Tetragonal Rb2HgSe2 from first principles

Rb2HgSe2 was derived from K2HgSe2 (I4/mmm; itself a constructed crystal) by replacing K by Rb.

How was it computed?
VASP relaxed the cell in PBEsol, with PBE PAW potentials (Se, Rb_sv, Hg), a 520 eV cutoff, Gaussian smearing of 0.02 eV. That geometry also served for G0W0@PBE (VASP).

Computing times, on virtual CPUs of a shared Intel Xeon server
Method | k-points | One run
PBEsol (VASP) | 5×5×5 | 46 s on 1 CPU
r2SCAN (VASP) | 5×5×5 | 2 min on 1 CPU
HSE06 (VASP) | 3×3×3 | 3.6 min on 1 CPU
sX-LDA (VASP) | 3×3×3 | 5.9 min on 1 CPU
G0W0@PBE (VASP) | 3×3×3 | 9.4 min on 16 CPUs
evGW@r2SCAN (VASP) | 3×3×3 | 8.4 min on 12 CPUs
One run is the wall time to compute the 5-atom cell from scratch, at fixed geometry with those k-points, plus any analysis of its bands, orbitals and charges, which differs between methods.

The G0W0@PBE gap is rough, as its basis and k-mesh aren't fully converged. Spin-orbit coupling is left out of the properties listed below, though the crystal holds Hg. For the thermal conductivity, force constants were fitted to randomly displaced supercells, with k-meshes of their own, for the phonons' Boltzmann equation with three-phonon, four-phonon and isotope scattering. The crystal is perfect, ordered and at its 0 K volume, and conduction and scattering by electrons are left out. With PBEsol, half of about 90 measured crystals came within a fifth and nine in ten within a factor of 1.7, not counting the softest and most anharmonic, for which no value is given. Heat that tunnels between modes is added, by Wigner's formula. Where vibrations are sensitive to thermal motion, as here, PBEsol has typically come out a sixth too low. A learned potential lacks long-range dipole forces, and is typically 10 to 25% from DFT.

Where are the atoms?
data_Rb2HgSe2
_symmetry_space_group_name_H-M 'I4/mmm'
_symmetry_Int_Tables_number 139
_cell_length_a 4.918
_cell_length_b 4.918
_cell_length_c 17.017
_cell_angle_alpha 90
_cell_angle_beta 90
_cell_angle_gamma 90
loop_
_atom_site_label
_atom_site_fract_x
_atom_site_fract_y
_atom_site_fract_z
Rb1 0 0 0.3428
Se1 0 0 0.1426
Hg1 0 0 0

What is known of its stability?
At 0 K, PBEsol finds no imaginary vibration at the zone centre, though PBEsol in the program Quantum ESPRESSO finds almost no stiffness against one strain.

What does the calculation predict?
Property | Method and value
Band gap (eV) | PBEsol gives 1.60, G0W0@PBE gives 3.35
Formation energy (eV/atom) | PBEsol gives −0.823
Volume per atom (Å³) | PBEsol gives 41.15
Mean lattice thermal conductivity at 300 K (W/(m K)) | PBEsol gives 1.039

In PBEsol the gap is indirect; the valence edge is mainly Se p. evGW@r2SCAN tends to overestimate gaps. The self-consistent evGW@r2SCAN in the program VASP gives a band gap of 4.00 eV. The machine-learned potential PET-OMat-S disagrees on the mean lattice thermal conductivity at 300 K, giving 0.705 W/(m K).